Relaxed surfaces of LaCo2Al3 (P6/mmm)

Miller indices refer to the conventional cell with roughly a = 5.3 Å, c = 4.0 Å. A slab's termination, or an adsorbate's site, needn't be the most stable one. Unless it was free, the lattice is the bulk crystal's, which may come from another functional.

A (10-10) slab (24 Al, 16 Co and 8 La atoms, net moment 20.9 μB), relaxed in r2SCAN with the first 24 atoms held:
48
Lattice="4.0546 0 0 0 10.9494 0 0 0 32.6655" pbc="T T F"
Co 0 2.737 12.436
Co 0 8.212 12.436
Al 2.027 1.369 13.304
Al 2.027 4.106 13.304
Al 2.027 6.843 13.304
Al 2.027 9.581 13.304
Co 0 0 14.172
Co 0 5.475 14.172
Al 2.027 0 15.613
La 0 2.737 15.613
Al 2.027 5.475 15.613
La 0 8.212 15.613
Co 0 0 17.053
Co 0 5.475 17.053
Al 2.027 1.369 17.921
Al 2.027 4.106 17.921
Al 2.027 6.843 17.921
Al 2.027 9.581 17.921
Co 0 2.737 18.789
Co 0 8.212 18.789
La 0 0 20.229
Al 2.027 2.737 20.229
La 0 5.475 20.229
Al 2.027 8.212 20.229
Co 0 0 8.355
Co 0 5.475 8.355
Al 2.027 1.381 8.587
Al 2.027 4.094 8.587
Al 2.027 6.856 8.587
Al 2.027 9.568 8.587
Co 0 2.737 9.275
Co 0 8.212 9.275
Al 2.027 2.737 10.941
Al 2.027 8.212 10.941
La 0 0 11.029
La 0 5.475 11.029
Co 0 2.737 21.701
Co 0 8.212 21.701
Al 2.027 1.38 22.543
Al 2.027 4.095 22.543
Al 2.027 6.854 22.543
Al 2.027 9.57 22.543
Co 0 0 23.287
Co 0 5.475 23.287
Al 2.027 0 24.772
La 0 2.737 24.759
Al 2.027 5.475 24.772
La 0 8.212 24.759

A (11-21) slab (60 Al, 40 Co and 20 La atoms, net moment 49.1 μB), relaxed in r2SCAN:
120
Lattice="13.6253 0 0 6.386 13.446 0 0 0 26.8268" pbc="T T F"
Al 5.704 1.498 8.138
Al 12.348 8.266 8.137
La 15.279 11.825 8.642
La 8.721 5.115 8.671
La 15.48 5.169 8.703
La 8.479 11.851 8.69
Al 2.055 1.756 8.872
Al 8.685 1.778 8.923
Al 5.308 5.112 8.867
Al 12.095 5.231 8.928
Al 8.654 8.465 8.869
Al 15.264 8.52 8.945
Al 18.71 11.836 8.887
Al 11.894 11.934 8.884
Co 10.737 0.286 9.239
Co 6.785 3.215 9.241
Co 13.691 3.208 9.244
Co 10.653 7.123 9.238
Co 13.392 10.039 9.184
Co 4.035 0.332 9.261
Co 3.758 7.02 9.265
Co 6.656 9.868 9.265
Al 10.92 2.988 9.95
Al 4.179 2.945 10.014
Al 10.775 9.684 9.98
Al 17.509 9.69 9.971
La 13.187 0.817 11.012
Co 1.738 3.121 10.978
Co 3.906 5.35 10.976
La 6.171 7.558 11.04
Co 8.322 9.845 10.988
Co 10.505 12.04 11.029
Co 17.278 12.096 10.978
Co 8.54 3.15 11.066
Co 10.709 5.34 11.069
Co 15.136 9.886 11.087
La 6.406 0.812 11.239
La 12.994 7.52 11.229
Al 2.903 0.875 11.282
Al 9.699 0.919 11.278
Al 6.227 4.258 11.283
Al 13.01 4.255 11.262
Al 9.517 7.584 11.266
Al 16.29 7.626 11.279
Al 5.984 10.979 11.279
Al 12.826 10.971 11.264
Al 8.515 5.31 12.29
Al 15.304 5.325 12.28
Al 8.302 12.01 12.268
Al 15.082 12.083 12.299
Co 1.63 0.733 13.406
Co 8.552 0.907 13.416
La 3.973 3.135 13.413
La 10.786 3.135 13.413
Al 14.191 3.116 13.39
Al 7.38 3.154 13.437
Co 13.02 5.363 13.411
Co 6.316 5.537 13.421
Al 3.875 6.505 13.398
Al 10.671 6.485 13.435
Co 8.216 7.486 13.407
Co 15.176 7.57 13.416
La 10.571 9.84 13.425
Al 7.166 9.858 13.413
Al 13.979 9.858 13.413
La 17.386 9.876 13.401
Co 12.781 12.146 13.411
Co 6.115 12.23 13.419
Al 10.457 13.211 13.428
Al 17.286 13.231 13.392
Al 6.267 0.945 14.547
Al 13.056 0.959 14.537
Al 12.875 7.633 14.528
Al 6.03 7.706 14.558
Al 1.719 2.012 15.544
Al 5.043 5.395 15.544
Al 11.872 5.351 15.549
Al 8.347 8.736 15.547
Al 11.667 12.089 15.548
Al 8.561 2.015 15.565
La 15.165 5.458 15.588
Al 15.132 8.745 15.563
Al 18.44 12.132 15.561
La 14.964 12.196 15.598
Co 12.821 9.83 15.74
Co 10.862 0.929 15.758
Co 6.208 3.149 15.849
Co 13.031 3.12 15.761
La 8.384 5.453 15.815
Co 10.679 7.62 15.849
Co 3.827 7.676 15.798
Co 6.01 9.871 15.839
La 8.16 12.157 15.786
Co 4.04 0.92 15.851
Al 3.767 3.324 16.812
Al 17.182 10.032 16.847
Al 10.651 3.282 16.877
Al 10.448 10.025 16.856
Co 7.881 3.062 17.582
Co 14.786 3.054 17.586
Co 3.911 5.937 17.566
Co 10.834 5.984 17.587
Co 14.566 9.677 17.642
Co 7.676 9.847 17.562
Co 17.304 12.593 17.589
Co 10.574 12.696 17.562
Al 9.476 1.039 17.899
Al 12.886 4.492 17.904
Al 16.063 7.782 17.943
Al 9.247 7.88 17.94
Al 12.694 11.196 17.882
Al 2.638 1.157 17.96
Al 5.891 4.514 17.955
Al 5.678 11.251 17.958
La 6.091 1.1 18.124
La 5.853 7.865 18.137
La 12.85 1.155 18.155
La 12.678 7.89 18.185
Al 15.868 4.772 18.689
Al 15.609 11.45 18.69

A (11-20) slab (12 Al, 8 Co and 4 La atoms, net moment 10.9 μB), relaxed in r2SCAN:
24
Lattice="4.0546 0 0 0 9.2329 0 0 0 26.5894" pbc="T T F"
Al 2.027 2.255 7.994
La 0 4.615 9.12
Al 2.027 9.16 9.13
Co 0 1.387 9.22
Co 0 7.881 9.519
Al 2.027 2.313 10.589
Al 2.027 6.915 10.552
Co 0 3.241 11.88
Al 2.027 4.631 11.885
Co 0 6.026 11.91
La 0 0.036 11.952
Al 2.027 2.325 13.296
Al 2.027 6.941 13.294
La 0 4.652 14.637
Al 2.027 0.014 14.704
Co 0 1.41 14.679
Co 0 7.858 14.709
Al 2.027 2.298 16.038
Al 2.027 6.929 16
Co 0 3.265 17.07
Co 0 6.004 17.369
Al 2.027 4.543 17.46
La 0 9.232 17.47
Al 2.027 6.871 18.595

A (20-21) slab (72 Al, 48 Co and 24 La atoms, net moment 63.2 μB), relaxed in r2SCAN:
144
Lattice="10.9494 0 0 0 18.6622 0 0 0 27.6757" pbc="T T F"
La 2.744 9.236 7.948
La 10.942 18.567 7.948
Al 2.667 1.706 8.751
Al 8.269 1.728 8.759
Al 1.402 6.474 8.833
Al 4.102 6.476 8.844
Al 6.889 6.503 8.816
Al 9.552 6.507 8.817
Al 0.07 11.037 8.751
Al 5.418 11.059 8.759
Al 1.335 15.805 8.833
Al 4.135 15.838 8.817
Al 6.798 15.834 8.816
Al 9.585 15.807 8.844
Co 8.216 4.224 8.944
Co 5.47 13.555 8.944
Co 2.735 4.18 8.959
Co 0.003 13.511 8.959
Co 5.527 8.54 9.285
Co 10.918 8.531 9.27
Co 2.769 17.862 9.27
Co 8.16 17.871 9.285
La 5.474 3.524 9.66
La 0 3.558 9.747
La 2.738 12.889 9.747
La 8.213 12.855 9.66
Co 8.219 7.984 10.323
Co 5.468 17.315 10.323
Co 2.76 7.98 10.373
Co 10.927 17.312 10.373
Al 1.351 0.688 10.832
Al 4.089 0.706 10.787
Al 6.835 0.717 10.787
Al 9.576 0.692 10.832
Al 1.386 10.019 10.832
Al 4.11 10.023 10.832
Al 6.852 10.048 10.787
Al 9.598 10.037 10.787
Co 2.737 2.879 11.019
Co 8.176 2.9 11.017
Al 2.748 5.486 10.958
Al 8.225 5.497 10.953
Co 0 12.21 11.019
Co 5.511 12.231 11.017
Al 5.462 14.828 10.953
Al 10.939 14.817 10.958
La 0.047 7.104 11.794
La 5.496 7.103 11.794
La 2.691 16.435 11.794
La 8.191 16.434 11.794
Co 5.477 1.933 12.598
Co 8.21 11.264 12.598
Co 0.006 1.946 12.692
Co 2.732 11.277 12.692
Al 1.362 4.145 12.837
Al 4.111 4.097 12.783
Al 9.58 4.102 12.802
Al 6.827 4.154 12.812
Al 2.75 8.766 12.8
Al 8.229 8.758 12.753
Al 4.106 13.433 12.802
Al 9.575 13.428 12.783
Al 1.375 13.476 12.837
Al 6.86 13.485 12.812
Al 5.458 18.089 12.753
Al 10.937 18.097 12.8
Co 2.86 6.228 13.319
Co 8.349 6.243 13.284
Co 5.338 15.574 13.284
Co 10.827 15.559 13.319
La 2.726 1.233 13.842
La 8.201 1.247 13.834
La 0.011 10.564 13.842
La 5.486 10.578 13.834
Co 5.352 5.583 14.357
Co 10.813 5.567 14.391
Co 2.874 14.899 14.391
Co 8.335 14.914 14.357
Al 6.85 7.665 14.838
Al 6.837 16.996 14.838
Al 5.462 3.045 14.876
Al 10.932 3.052 14.923
Al 1.386 7.656 14.864
Al 4.101 7.714 14.893
Al 9.581 7.709 14.873
Al 2.754 12.383 14.923
Al 8.225 12.376 14.876
Al 1.352 16.988 14.864
Al 4.106 17.04 14.873
Al 9.586 17.045 14.893
Co 5.48 0.533 14.983
Co 8.206 9.865 14.983
Co 0.003 0.546 15.078
Co 2.735 9.877 15.078
La 2.716 4.707 15.881
La 8.165 4.707 15.881
La 0.022 14.038 15.881
La 5.521 14.038 15.881
Al 5.464 6.325 16.718
Al 10.936 6.314 16.722
Co 0.036 8.911 16.659
Co 5.475 8.932 16.656
Al 2.75 15.645 16.722
Al 8.223 15.656 16.718
Co 2.701 18.242 16.659
Co 8.212 18.263 16.656
Al 4.102 1.787 16.843
Al 6.826 1.792 16.844
Al 6.861 11.123 16.844
Al 9.585 11.118 16.843
Al 1.36 1.763 16.889
Al 9.564 1.773 16.888
Al 1.377 11.094 16.889
Al 4.123 11.104 16.888
Co 5.452 3.83 17.303
Co 8.235 13.161 17.303
Co 10.943 3.826 17.353
Co 2.744 13.157 17.353
La 8.212 8.253 17.929
La 5.474 17.584 17.929
La 2.738 8.286 18.015
La -0.001 17.617 18.015
Co 2.685 3.27 18.391
Co 8.244 3.279 18.406
Co 0.052 12.601 18.391
Co 5.443 12.611 18.406
Co 5.477 7.63 18.717
Co 10.945 7.587 18.731
Co 2.742 16.918 18.731
Co 8.21 16.961 18.717
Al 4.11 5.335 18.832
Al 6.81 5.337 18.843
Al 6.877 14.668 18.843
Al 9.577 14.666 18.832
Al 2.794 0.751 18.917
Al 8.142 0.773 18.925
Al 1.323 5.307 18.86
Al 9.61 5.303 18.859
Al 5.545 10.105 18.925
Al 10.892 10.082 18.917
Al 1.414 14.639 18.86
Al 4.077 14.634 18.859
La 5.468 2.574 19.728
La 8.219 11.906 19.728
